Relaxed structures: Fd-3m Ge(111) on I4/mmm Ba2HfS4(001)

5 cells of Ge(111) on 3 of Ba2HfS4(001), with [1-21] along [1-10]; the film is strained by +4.4% and +0.4% in the plane and −1.1% along its normal. The learned potential PET-MAD placed the film on the substrate, for up to three pairs of terminations. DFT then relaxed up to 6 Å on each side of the interface, with the rest of the substrate held and the rest of the film rigid, and the same atoms of each slab alone.

The interface (Ba18Ge70H5Hf9S36), relaxed in r2SCAN+rVV10:
138
Lattice="4.9221 4.9221 0 -9.8442 4.9221 0 0 0 60.48" pbc="T T F"
S -4.925 4.919 7.617
S -0.003 4.919 7.617
S 4.919 4.919 7.617
Ba -2.458 2.459 8.036
Ba -7.38 7.381 8.036
Ba -2.458 7.381 8.036
Hf -4.921 4.92 10.136
Hf 0.001 4.92 10.136
Hf -4.921 9.842 10.136
S -4.918 2.459 10.177
S 0.004 2.459 10.177
S -7.382 4.919 10.176
S -2.46 4.919 10.176
S 2.462 4.919 10.176
S -4.918 7.381 10.177
Ba -2.461 2.461 12.411
Ba 2.461 2.461 12.411
Ba -2.461 7.383 12.411
S 0 0 12.729
S -4.922 4.922 12.729
S 0 4.922 12.729
S -2.461 2.461 15.485
S 2.461 2.461 15.485
S -2.461 7.383 15.485
Ba 0 0 15.803
Ba -4.922 4.922 15.803
Ba 0 4.922 15.803
S -4.922 2.461 18.041
Hf -2.461 2.461 18.041
S 0 2.461 18.041
Hf 2.461 2.461 18.041
S -7.383 4.922 18.041
S -2.461 4.922 18.041
S 2.461 4.922 18.041
S -4.922 7.383 18.041
Hf -2.461 7.383 18.041
Ba 0 0 20.279
Ba -4.922 4.922 20.279
Ba 0 4.922 20.279
S -2.461 2.461 20.598
S 2.461 2.461 20.598
S -2.461 7.383 20.598
S 0 0 23.353
S -4.922 4.922 23.353
S 0 4.922 23.353
Ba -2.461 2.461 23.672
Ba 2.461 2.461 23.672
Ba -2.461 7.383 23.672
Hf -4.939 4.922 25.786
Hf -4.922 9.827 25.786
S -4.941 2.493 25.903
S 2.493 4.903 25.901
S 0.004 2.421 25.973
S -7.391 4.934 25.953
S -2.5 4.928 25.972
Hf -0.001 4.92 25.995
S -4.911 7.375 25.954
Ba -2.483 2.441 28.035
Ba 2.459 2.479 28.156
Ba -2.443 7.381 28.157
S 0.085 5.005 28.391
S -5.134 4.971 28.763
S -4.87 9.63 28.764
Ge 1.251 3.328 31.078
Ge -5.483 5.181 31.093
Ge -1.589 6.166 31.073
Ge -4.659 9.278 31.093
Ge -2.618 2.301 31.199
Ge -7.832 5.972 31.829
Ge -3.869 6.933 31.829
Ge -4.893 2.885 31.941
Ge 2.886 4.953 31.942
Ge -0.976 3.944 31.969
Ge -7.824 5.907 34.326
Ge -3.931 6.937 34.326
Ge -4.903 2.988 34.397
Ge -0.944 3.972 34.426
Ge 2.992 4.935 34.398
Ge -0.264 1.676 35.141
Ge -3.242 4.657 35.141
Ge -7.185 3.643 35.157
Ge 0.717 5.637 35.156
Ge -6.199 7.579 35.156
Ge -0.271 1.695 37.613
Ge -7.162 3.664 37.613
Ge -3.224 4.648 37.613
Ge 0.714 5.633 37.613
Ge -6.177 7.602 37.613
Ge -2.551 2.368 38.391
Ge 1.387 3.352 38.391
Ge -5.504 5.321 38.391
Ge -1.567 6.305 38.391
Ge -4.52 9.259 38.391
Ge -2.568 2.351 40.844
Ge 1.37 3.336 40.844
Ge -5.521 5.305 40.844
Ge -1.583 6.289 40.844
Ge -4.537 9.242 40.844
Ge -4.848 3.024 41.622
Ge -0.91 4.008 41.622
Ge 3.027 4.993 41.622
Ge -7.801 5.977 41.622
Ge -3.864 6.962 41.622
Ge -4.865 3.008 44.075
Ge -0.927 3.992 44.075
Ge 3.011 4.977 44.075
Ge -7.818 5.961 44.075
Ge -3.88 6.945 44.075
Ge -0.254 1.711 44.853
Ge -7.145 3.68 44.853
Ge -3.207 4.665 44.853
Ge 0.73 5.649 44.853
Ge -6.161 7.618 44.853
Ge -0.248 1.719 47.305
Ge -7.139 3.688 47.305
Ge -3.201 4.673 47.305
Ge 0.736 5.657 47.305
Ge -6.154 7.626 47.305
Ge -2.526 2.396 48.089
Ge 1.412 3.38 48.089
Ge -5.479 5.349 48.089
Ge -1.541 6.333 48.089
Ge -4.495 9.287 48.089
Ge -2.533 2.397 50.538
Ge 1.405 3.382 50.538
Ge -5.486 5.351 50.538
Ge -1.548 6.335 50.538
Ge -4.502 9.289 50.538
Ge -4.81 3.074 51.277
Ge -0.872 4.058 51.277
Ge 3.065 5.042 51.277
Ge -7.763 6.027 51.277
Ge -3.826 7.011 51.277
H -4.805 3.081 52.821
H -0.868 4.065 52.821
H 3.07 5.05 52.821
H -7.758 6.034 52.821
H -3.821 7.018 52.821

The strained slab of Fd-3m Ge(111) alone (Ge70H5), relaxed in r2SCAN+rVV10:
75
Lattice="4.9221 4.9221 0 -9.8442 4.9221 0 0 0 35.84" pbc="T T F"
Ge 1.332 3.257 6.836
Ge -5.597 5.261 6.835
Ge -2.619 2.291 7.777
Ge -1.642 6.235 7.77
Ge -4.529 9.245 7.814
Ge -0.814 3.921 8.05
Ge 2.891 4.827 8.047
Ge -7.729 6.049 7.998
Ge -4.031 6.824 8.046
Ge -4.936 3.119 8.05
Ge -7.871 5.905 10.493
Ge -4.905 2.967 10.555
Ge -0.966 3.949 10.553
Ge 2.975 4.94 10.552
Ge -3.912 6.908 10.551
Ge -0.282 1.664 11.327
Ge -7.193 3.654 11.328
Ge -3.242 4.627 11.331
Ge 0.691 5.615 11.332
Ge -6.209 7.57 11.326
Ge -0.285 1.685 13.794
Ge -7.176 3.653 13.794
Ge -3.239 4.638 13.794
Ge 0.699 5.622 13.794
Ge -6.192 7.591 13.794
Ge -2.565 2.357 14.572
Ge 1.372 3.342 14.572
Ge -5.519 5.31 14.572
Ge -1.581 6.295 14.572
Ge -4.534 9.248 14.572
Ge -2.582 2.341 17.025
Ge 1.355 3.325 17.025
Ge -5.535 5.294 17.025
Ge -1.598 6.279 17.025
Ge -4.551 9.232 17.025
Ge -4.862 3.013 17.803
Ge -0.925 3.998 17.803
Ge 3.013 4.982 17.803
Ge -7.816 5.967 17.803
Ge -3.878 6.951 17.803
Ge -4.879 2.997 20.256
Ge -0.942 3.982 20.256
Ge 2.996 4.966 20.256
Ge -7.832 5.95 20.256
Ge -3.895 6.935 20.256
Ge -0.269 1.701 21.034
Ge -7.159 3.67 21.034
Ge -3.222 4.654 21.034
Ge 0.716 5.639 21.034
Ge -6.175 7.607 21.034
Ge -0.262 1.709 23.486
Ge -7.153 3.678 23.486
Ge -3.216 4.662 23.486
Ge 0.722 5.647 23.486
Ge -6.169 7.616 23.486
Ge -2.54 2.385 24.27
Ge 1.397 3.37 24.27
Ge -5.493 5.338 24.27
Ge -1.556 6.323 24.27
Ge -4.509 9.276 24.27
Ge -2.547 2.387 26.72
Ge 1.391 3.371 26.72
Ge -5.5 5.34 26.72
Ge -1.563 6.325 26.72
Ge -4.516 9.278 26.72
Ge -4.824 3.063 27.459
Ge -0.887 4.047 27.459
Ge 3.051 5.032 27.459
Ge -7.778 6.016 27.459
Ge -3.84 7.001 27.459
H -4.82 3.07 29.002
H -0.882 4.055 29.002
H 3.056 5.039 29.002
H -7.773 6.024 29.002
H -3.835 7.008 29.002
